Relaxed surfaces of Be2ZnS3 (Cmc21)

Miller indices refer to the conventional cell with roughly a = 10.7 Å, b = 6.2 Å, c = 5.8 Å. A slab's termination, or an adsorbate's site, needn't be the most stable one. Unless it was free, the lattice is the bulk crystal's, which may come from another functional.

A (110) slab (8 Be, 12 S and 4 Zn atoms), relaxed in r2SCAN:
24
Lattice="5.8401 0 0 0 6.1578 0 0 0 22.8396" pbc="T T F"
S 0.855 5.847 6.91
S 3.507 3.603 6.983
Zn 5.685 3.907 7.386
Be 2.751 5.419 7.402
S 3.767 0.585 8.6
Be 0.081 0.52 8.656
Be 2.974 2.561 8.713
S 0.84 2.482 8.887
S 0.656 5.566 10.394
S 3.765 3.433 10.509
Zn 2.98 5.628 10.513
Be 0.059 3.538 10.556
Zn 0.06 0.53 12.327
Be 2.979 2.619 12.284
S 0.845 2.725 12.33
S 3.576 0.592 12.445
S 3.76 3.676 13.953
Be 0.054 3.596 14.126
S 0.847 5.572 14.24
Be 3.001 5.637 14.184
Be 5.671 0.739 15.438
Zn 2.765 2.25 15.454
S 3.775 0.311 15.929
S 0.587 2.555 15.857

A (100) slab (8 Be, 12 S and 4 Zn atoms), relaxed in r2SCAN:
24
Lattice="5.8401 0 0 0 6.1601 0 0 0 23.0977" pbc="T T F"
S 0.853 2.109 6.905
S 3.773 4.051 6.905
Be 2.76 2.411 7.458
Be 5.68 3.749 7.458
Zn 0.058 1.082 8.806
Zn 2.978 5.078 8.806
S 3.566 1.174 8.886
S 0.646 4.986 8.886
Be 2.968 2.077 10.72
Be 0.048 4.083 10.72
S 0.835 2.119 10.778
S 3.755 4.041 10.778
S 3.755 0.961 12.32
S 0.835 5.199 12.32
Be 0.048 1.003 12.378
Be 2.968 5.157 12.378
S 0.646 1.906 14.211
S 3.566 4.254 14.211
Zn 2.978 1.998 14.292
Zn 0.058 4.162 14.292
Be 5.68 0.669 15.64
Be 2.76 5.491 15.64
S 3.773 0.971 16.192
S 0.853 5.189 16.192

A (010) slab (16 Be, 24 S and 8 Zn atoms), relaxed in r2SCAN:
48
Lattice="5.8401 0 0 0 10.6643 0 0 0 24.3523" pbc="T T F"
S 3.734 1.926 6.895
S 3.734 8.738 6.895
S 3.463 5.332 7.058
Be 5.598 1.787 7.493
Zn 5.611 5.332 7.518
Be 5.598 8.877 7.493
S 0.659 0 7.906
Zn 3.027 0 7.914
Be 3.024 3.532 8.015
Be 3.024 7.132 8.015
S 0.838 3.41 8.131
S 0.838 7.254 8.131
S 3.761 3.425 10.043
S 3.761 7.239 10.043
Be 0.043 3.516 10.128
Be 0.043 7.149 10.128
Zn 0.042 0 10.211
S 3.567 0 10.247
S 0.653 5.332 10.998
Zn 2.977 5.332 11.095
Be 2.988 1.809 11.154
S 0.853 1.914 11.23
S 0.853 8.751 11.23
Be 2.988 8.856 11.154
S 3.773 1.914 13.122
S 3.773 8.751 13.122
Be 0.068 1.809 13.199
Be 0.068 8.856 13.199
Zn 0.057 5.332 13.258
S 3.573 5.332 13.354
S 0.647 0 14.105
Zn 2.962 0 14.142
Be 2.963 3.516 14.224
Be 2.963 7.149 14.224
S 0.841 3.425 14.31
S 0.841 7.239 14.31
S 3.758 3.41 16.222
S 3.758 7.254 16.222
Be 0.104 3.532 16.337
Be 0.104 7.132 16.337
Zn 0.107 0 16.438
S 3.579 0 16.446
Zn 2.691 5.332 16.835
Be 2.678 1.787 16.859
Be 2.678 8.877 16.859
S 0.543 5.332 17.294
S 0.814 1.926 17.457
S 0.814 8.738 17.457

A (310) slab (16 Be, 24 S and 8 Zn atoms), relaxed in r2SCAN:
48
Lattice="5.8401 0 0 0 10.6682 0 0 0 24.3648" pbc="T T F"
S 0.537 4.295 6.831
S 0.814 8.137 6.9
S 0.817 0.884 7.137
Zn 2.639 4.394 7.459
Be 2.681 8.088 7.504
Be 2.736 0.849 7.574
S 3.76 9.781 7.908
Be 0.102 2.633 8.014
Zn 0.094 6.244 7.978
Be 0.118 9.778 7.97
S 3.758 2.528 8.147
S 3.578 6.362 8.144
S 0.841 2.802 10.04
Be 2.963 2.706 10.14
S 0.647 9.647 10.051
Be 2.964 6.226 10.199
Zn 2.959 9.743 10.157
S 0.839 6.218 10.254
S 3.768 4.45 11.005
Be 0.064 4.449 11.092
Zn 0.062 0.927 11.162
S 3.578 1.025 11.242
S 3.771 7.869 11.243
Be 0.065 7.959 11.157
S 0.658 4.311 13.122
S 0.851 8.135 13.121
Zn 2.982 4.408 13.203
Be 2.985 8.045 13.208
Be 2.984 0.887 13.273
S 0.848 0.885 13.36
S 3.759 9.786 14.111
Be 0.043 2.63 14.225
Zn 0.039 6.261 14.208
Be 0.044 9.778 14.166
S 3.761 2.533 14.325
S 3.567 6.356 14.314
S 0.838 2.808 16.218
S 0.658 9.641 16.221
Be 3.022 2.702 16.351
Be 3.038 6.226 16.395
Zn 3.014 9.76 16.387
S 0.84 6.223 16.457
Be 5.657 4.487 16.791
Zn 5.559 0.941 16.906
Be 5.601 7.915 16.861
S 3.737 4.451 17.228
S 3.457 1.041 17.534
S 3.734 7.867 17.465
